Relaxed point defects in SiAsSb (Pbam)

Each is one defect in a periodic cell, named by the atoms that it adds and removes. Nearby atoms may have rearranged, and its site needn't be the most stable one. Unless it was free, the lattice is the bulk crystal's, which may come from another functional.

One interstitial H atom (As24HSb24Si24, charge +1), loosely relaxed in r2SCAN+rVV10:
73
Lattice="0 10.2775 0 0 0 11.459 15.9361 0 0" pbc="T T T"
As 5.704 0.266 0.007
H 7.059 0.992 0.006
Si 4.031 1.982 0.009
Sb 9.811 4.449 0
As 1.89 5.606 0.007
Si 3.823 7.002 0.003
Si 10.356 0.955 1.902
As 12.553 1.832 1.898
Sb 0.489 2.389 1.936
Sb 8.529 2.808 1.892
As 4.555 3.326 1.946
Si 2.345 4.213 1.926
Si 13.612 6.085 1.903
As 11.411 6.968 1.891
Sb 7.512 7.458 1.914
Sb 15.444 7.929 1.904
As 3.411 8.435 1.932
Si 5.625 9.232 2.044
As 6.1 0.473 3.841
Sb 1.769 0.71 3.808
Si 4.15 1.862 3.833
Si 12.152 3.269 3.814
Sb 9.764 4.434 3.834
As 14.072 4.685 3.814
As 1.878 5.605 3.84
Sb 6.193 5.847 3.824
Si 3.805 7.004 3.841
Si 11.795 8.41 3.808
Sb 14.176 9.568 3.822
As 9.874 9.827 3.805
Si 10.333 0.95 5.719
As 12.532 1.829 5.712
Sb 0.501 2.348 5.731
Sb 8.486 2.785 5.724
As 4.55 3.304 5.747
Si 2.346 4.183 5.734
Si 13.608 6.091 5.722
As 11.409 6.972 5.709
Sb 7.491 7.489 5.729
Sb 15.449 7.926 5.724
As 3.431 8.465 5.742
Si 5.641 9.321 5.733
As 6.098 0.472 7.629
Sb 1.765 0.711 7.647
Si 4.146 1.861 7.644
Si 12.152 3.268 7.629
Sb 9.765 4.433 7.629
As 14.072 4.684 7.626
As 1.88 5.603 7.632
Sb 6.202 5.851 7.623
Si 3.809 7.003 7.625
Si 11.795 8.411 7.626
Sb 14.175 9.57 7.635
As 9.873 9.826 7.631
Si 5.627 9.233 9.424
Si 10.353 0.954 9.537
As 12.551 1.83 9.527
Sb 0.487 2.39 9.53
As 4.553 3.326 9.548
Si 2.345 4.211 9.544
Si 13.613 6.087 9.54
As 11.413 6.97 9.525
Sb 7.515 7.462 9.549
Sb 15.445 7.931 9.541
Sb 8.527 2.806 9.555
As 3.414 8.431 9.55
As 14.09 4.688 11.448
Si 11.793 8.403 11.447
As 9.884 9.835 11.449
Sb 1.711 0.742 11.456
Si 12.176 3.264 11.45
Sb 6.203 5.844 11.452
Sb 14.171 9.567 11.458

One interstitial H atom (As24HSb24Si24, charge -1), loosely relaxed in r2SCAN+rVV10:
73
Lattice="0 10.2775 0 0 0 11.459 15.9361 0 0" pbc="T T T"
As 1.895 5.609 0.032
Sb 6.226 5.83 0.014
Si 3.842 6.98 0.005
Si 10.336 0.962 1.903
As 12.533 1.842 1.895
Sb 0.573 2.327 1.892
Sb 8.484 2.79 1.907
Si 2.388 4.189 1.922
Si 13.594 6.107 1.898
As 11.4 6.994 1.884
Sb 7.478 7.503 1.921
Sb 15.45 7.933 1.909
As 3.45 8.441 1.911
Si 5.64 9.35 1.91
As 4.589 3.323 1.958
As 6.088 0.462 3.831
Sb 1.836 0.712 3.814
Si 12.14 3.279 3.814
Sb 9.758 4.437 3.823
As 14.058 4.7 3.802
As 1.913 5.586 3.834
Sb 6.198 5.825 3.815
Si 3.829 7.004 3.82
Si 11.797 8.422 3.809
Sb 14.177 9.584 3.822
As 9.876 9.837 3.814
Si 4.199 1.922 3.876
Si 10.334 0.965 5.725
As 12.535 1.841 5.717
Sb 0.513 2.407 5.652
Sb 8.476 2.791 5.726
Si 2.425 4.178 5.733
Si 13.601 6.098 5.72
As 11.402 6.98 5.71
Sb 7.48 7.491 5.721
Sb 15.45 7.928 5.719
As 3.456 8.429 5.748
Si 5.643 9.33 5.739
As 4.565 3.237 5.851
As 6.108 0.436 7.646
Sb 1.672 0.747 7.575
Si 12.139 3.279 7.634
Sb 9.755 4.433 7.642
As 14.064 4.692 7.632
As 1.905 5.602 7.619
Sb 6.236 5.83 7.628
Si 3.852 6.969 7.633
Si 11.798 8.418 7.63
Sb 14.184 9.569 7.64
As 9.873 9.829 7.629
Si 4.094 1.688 8.006
H 3.82 0.813 9.295
Si 10.329 0.963 9.537
As 12.528 1.842 9.535
Sb 8.473 2.788 9.538
Si 13.6 6.098 9.545
As 11.402 6.986 9.534
Sb 15.458 7.92 9.542
Si 5.65 9.306 9.542
Sb 0.531 2.388 9.57
As 4.6 3.482 9.585
Si 2.367 4.235 9.553
Sb 7.489 7.465 9.568
As 3.457 8.389 9.551
As 6.101 0.46 11.446
Sb 1.891 0.742 11.413
Si 4.226 1.958 11.431
Si 11.804 8.433 11.445
As 9.874 9.836 11.449
Si 12.136 3.279 11.454
Sb 9.749 4.428 11.456
As 14.059 4.693 11.453
Sb 14.197 9.582 11.453

One interstitial H atom (As24HSb24Si24, atomic moments summing to 0.5 μB), loosely relaxed in r2SCAN+rVV10:
73
Lattice="0 10.2775 0 0 0 11.459 15.9361 0 0" pbc="T T T"
Sb 1.907 0.685 0.001
Si 4.256 1.896 0.039
Si 3.792 6.969 0.01
Sb 14.162 9.567 0
Sb 6.217 5.914 0.051
H 4.255 0.528 1.926
Si 10.288 0.934 1.898
As 12.487 1.818 1.893
Sb 0.578 2.289 1.918
Sb 8.453 2.782 1.901
As 4.616 3.393 1.926
Si 2.382 4.175 1.914
Si 13.565 6.072 1.9
As 11.368 6.968 1.887
Sb 7.334 7.682 1.916
Sb 15.41 7.908 1.905
As 3.297 8.322 1.934
Si 5.325 9.613 1.932
Sb 1.894 0.695 3.824
Si 4.256 1.891 3.801
Si 12.11 3.26 3.812
Sb 9.725 4.424 3.819
As 14.041 4.663 3.805
As 1.888 5.551 3.848
Sb 6.235 5.918 3.781
Si 3.803 6.965 3.836
Si 11.771 8.404 3.806
Sb 14.157 9.575 3.817
As 9.838 9.807 3.814
As 6.17 0.473 3.911
Si 10.298 0.942 5.72
As 12.495 1.824 5.716
Sb 8.454 2.782 5.727
Si 13.592 6.075 5.718
As 11.393 6.962 5.708
Sb 15.428 7.925 5.714
As 3.452 8.442 5.744
Sb 0.557 2.273 5.752
As 4.577 3.328 5.76
Si 2.363 4.152 5.754
Sb 7.497 7.48 5.758
Si 5.663 9.327 5.761
Sb 1.882 0.643 7.635
Si 12.121 3.265 7.635
Sb 9.739 4.425 7.638
As 14.053 4.667 7.628
As 1.867 5.578 7.645
Sb 6.176 5.82 7.623
Si 3.797 6.992 7.646
Si 11.78 8.401 7.626
Sb 14.162 9.565 7.638
As 9.852 9.809 7.629
As 6.128 0.449 7.652
Si 4.224 1.886 7.656
Si 10.301 0.94 9.538
As 12.497 1.824 9.536
Sb 8.455 2.779 9.537
Si 2.354 4.154 9.537
Si 13.597 6.076 9.541
As 11.399 6.96 9.526
Sb 7.487 7.461 9.532
Sb 15.438 7.922 9.542
Si 5.672 9.32 9.545
Sb 0.561 2.259 9.55
As 4.567 3.332 9.564
As 3.46 8.434 9.572
As 6.159 0.463 11.407
As 1.878 5.551 11.449
Si 11.777 8.402 11.445
As 9.845 9.804 11.439
Si 12.105 3.262 11.452
Sb 9.72 4.427 11.453
As 14.038 4.662 11.452
